Relaxed structures: In0.0625Al0.9375As/ZnS0.375Se0.625 on GaAs(110)

Each layer is strained to the substrate's lattice, and an alloy is one quasirandom cell.

A superlattice of the two layers (Al30As32In2S12Se20Zn32), relaxed in r2SCAN:
128
Lattice="7.9917 0 0 0 11.302 0 0 0 31.6298" pbc="T T T"
As 1.993 4.291 1.047
As 5.99 4.291 1.039
As 2.1 9.837 1.019
As 5.881 9.839 1.043
Al 3.988 0.03 1.08
In 7.988 0.004 1.098
Al 3.989 5.674 1.097
Al 7.99 5.679 1.103
As 3.993 1.484 3.054
As 7.987 1.574 3.15
Al 2.013 2.931 3.075
Al 5.97 2.935 3.07
As 3.993 7.118 3.073
As 7.987 7.145 3.063
Al 2.009 8.539 3.074
Al 5.975 8.543 3.092
Al 3.992 0.078 5.073
Al 7.989 0.08 5.078
As 2.005 4.328 5.084
As 5.98 4.329 5.08
Al 3.992 5.727 5.076
Al 7.989 5.73 5.072
As 1.994 9.961 5.077
As 5.991 9.963 5.092
As 7.99 1.568 7.001
As 3.992 1.485 7.086
Al 2.012 2.928 7.09
Al 5.974 2.926 7.082
As 3.992 7.112 7.079
As 7.99 7.134 7.084
Al 2.007 8.533 7.076
Al 5.979 8.531 7.085
Al 3.993 0.082 9.1
In 7.99 0.086 9.126
As 1.995 4.307 9.121
As 5.992 4.309 9.109
Al 3.993 5.723 9.102
Al 7.99 5.727 9.095
As 2.094 9.877 9.107
As 5.894 9.878 9.113
As 3.996 1.489 11.111
Al 5.974 2.936 11.144
As 3.995 7.105 11.126
As 7.99 7.138 11.098
Al 2.012 8.528 11.135
Al 5.977 8.532 11.141
As 7.989 1.577 11.246
Al 2.015 2.932 11.16
Al 3.993 0.089 13.126
Al 0.002 5.748 13.112
Al 3.993 5.747 13.146
As 1.998 9.969 13.128
As 5.994 9.969 13.138
Al 0.003 0.089 13.172
As 2.003 4.338 13.173
As 5.989 4.341 13.15
As 3.988 1.488 15.127
Al 1.998 2.888 15.146
Al 5.998 2.851 15.088
As 0.009 7.118 15.127
As 3.989 7.128 15.145
Al 1.997 8.52 15.099
Al 5.997 8.505 15.104
As 0.011 1.486 15.166
Zn 0.078 5.592 16.992
Zn 3.923 5.593 17
Zn 0.007 0.083 17.107
Zn 3.998 0.089 17.081
S 2.002 4.15 17.102
Se 5.995 4.176 17.128
Se 2.003 9.892 17.132
Se 5.998 9.891 17.114
Zn 2.007 2.725 19.039
Se 0.03 6.949 19.043
Se 3.979 6.95 19.048
Zn 6 8.336 19.023
S 0.027 1.389 19.069
S 3.982 1.385 19.058
Zn 6 2.662 19.098
Zn 2.005 8.408 19.102
S 2.007 4.137 20.939
S 6.001 4.136 20.94
S 2.003 9.857 20.947
Se 5.999 9.859 20.936
Zn 0.076 11.232 20.909
Zn 3.93 11.233 20.907
Zn 0.01 5.436 20.959
Zn 4.003 5.436 20.959
Zn 5.999 2.775 22.844
Zn 2.004 8.445 22.84
Se 0.026 1.381 22.888
Se 3.982 1.375 22.897
Zn 2.007 2.836 22.899
Se 0.026 6.959 22.894
Se 3.981 6.961 22.891
Zn 6 8.382 22.897
S 2.002 4.132 24.866
Se 5.994 4.141 24.877
Zn 0.077 5.503 24.872
Zn 3.924 5.506 24.867
Se 2 9.851 24.868
Se 5.996 9.855 24.864
Zn 0.005 11.294 24.906
Zn 3.994 11.296 24.928
S 0.019 1.382 26.792
S 3.974 1.377 26.831
Zn 1.996 2.727 26.785
Se 0.021 6.956 26.839
Se 3.975 6.965 26.827
Zn 5.997 8.357 26.801
Zn 5.993 2.664 26.856
Zn 1.995 8.423 26.866
Zn 0.066 11.228 28.641
S 2 4.131 28.681
S 5.983 4.127 28.703
Zn 3.992 5.409 28.717
Zn 7.986 5.412 28.746
S 1.993 9.854 28.72
Se 5.995 9.857 28.722
Zn 3.927 11.217 28.684
Se 0.005 1.473 30.539
Se 3.98 6.953 30.645
Se 3.98 1.388 30.675
Zn 2.002 2.909 30.699
Zn 5.977 2.889 30.703
Se 0.007 6.987 30.666
Zn 5.971 8.434 30.732
Zn 2.013 8.491 30.662
